Relaxed surfaces of Pt3Te2 (R32)

Miller indices refer to the conventional cell with roughly a = 6.8 Å, c = 8.1 Å. A slab's termination, or an adsorbate's site, needn't be the most stable one. Unless it was free, the lattice is the bulk crystal's, which may come from another functional.

A (10-11) slab with O added as an adsorbate (1 O, 12 Pt and 8 Te atoms), relaxed in RPBE with the first 10 atoms held:
21
Lattice="4.7255 4.8154 0 -4.907 4.8154 0 0 0 21.6322" pbc="T T F"
Te -1.331 3.624 5.806
Te 3.486 3.624 5.806
Pt -0.188 1.261 6.226
Pt -0.279 6.076 6.226
Pt 1.107 3.599 7.151
Pt 1.016 8.415 7.151
Pt -1.32 4.595 8.416
Pt 3.496 4.595 8.416
Te -3.637 5.993 8.445
Te 1.179 5.993 8.445
Pt -0.103 1.021 10.656
Pt -0.149 5.779 10.7
Te 3.195 3.266 10.758
Te -1.554 3.402 10.853
Pt 0.693 8.206 11.914
Pt -2.544 5.737 12.101
Pt 0.844 3.493 12.274
Pt 3.238 4.836 12.882
Te 0.325 5.895 13.386
Te 0.552 1.338 13.849
O 2.122 5.876 14.245

A (10-11) slab with O added as an adsorbate (1 O, 12 Pt and 8 Te atoms), relaxed in RPBE with the first 10 atoms held:
21
Lattice="4.7255 4.8154 0 -4.907 4.8154 0 0 0 21.6322" pbc="T T F"
Te -1.331 3.624 5.806
Te 3.486 3.624 5.806
Pt -0.188 1.261 6.226
Pt -0.279 6.076 6.226
Pt 1.107 3.599 7.151
Pt 1.016 8.415 7.151
Pt -1.32 4.595 8.416
Pt 3.496 4.595 8.416
Te -3.637 5.993 8.445
Te 1.179 5.993 8.445
Te -1.649 8.062 10.607
Te -1.455 3.242 10.74
Pt -0.261 5.798 10.68
Pt -0.058 0.943 10.821
Pt 0.802 8.168 11.758
Pt 0.404 3.739 12.621
Pt -2.152 5.149 12.695
Pt 3.326 4.301 13.023
Te 0.506 1.19 13.543
Te 0.044 6.268 13.46
O 1.825 3.818 14.16

A (10-11) slab with O added as an adsorbate (1 O, 12 Pt and 8 Te atoms), relaxed in RPBE with the first 10 atoms held:
21
Lattice="4.7255 4.8154 0 -4.907 4.8154 0 0 0 21.6322" pbc="T T F"
Te -1.331 3.624 5.806
Te 3.486 3.624 5.806
Pt -0.188 1.261 6.226
Pt -0.279 6.076 6.226
Pt 1.107 3.599 7.151
Pt 1.016 8.415 7.151
Pt -1.32 4.595 8.416
Pt 3.496 4.595 8.416
Te -3.637 5.993 8.445
Te 1.179 5.993 8.445
Te -1.574 8.071 10.639
Te -1.506 3.183 10.687
Pt -0.136 5.8 10.702
Pt -0.107 0.839 10.872
Pt 0.862 3.367 11.873
Pt 0.89 8.135 12.069
Pt -1.566 4.724 12.878
Pt 3.306 4.188 13.113
Te 0.885 5.738 13.282
Te 1.03 1.049 13.369
O -2.148 7.581 14.278

A (10-11) slab (12 Pt and 8 Te atoms), relaxed in RPBE with the first 10 atoms held:
20
Lattice="4.7255 4.8154 0 -4.907 4.8154 0 0 0 21.6322" pbc="T T F"
Te -1.331 3.624 5.806
Te 3.486 3.624 5.806
Pt -0.188 1.261 6.226
Pt -0.279 6.076 6.226
Pt 1.107 3.599 7.151
Pt 1.016 8.415 7.151
Pt -1.32 4.595 8.416
Pt 3.496 4.595 8.416
Te -3.637 5.993 8.445
Te 1.179 5.993 8.445
Pt -0.073 1.037 10.669
Pt -0.201 5.772 10.719
Te -1.73 8.036 10.695
Te -1.568 3.419 10.824
Pt 0.655 8.231 11.831
Pt 0.829 3.394 12.156
Pt -2.555 5.655 12.243
Pt 3.089 4.888 12.796
Te 0.697 5.899 13.252
Te 0.362 1.344 13.822
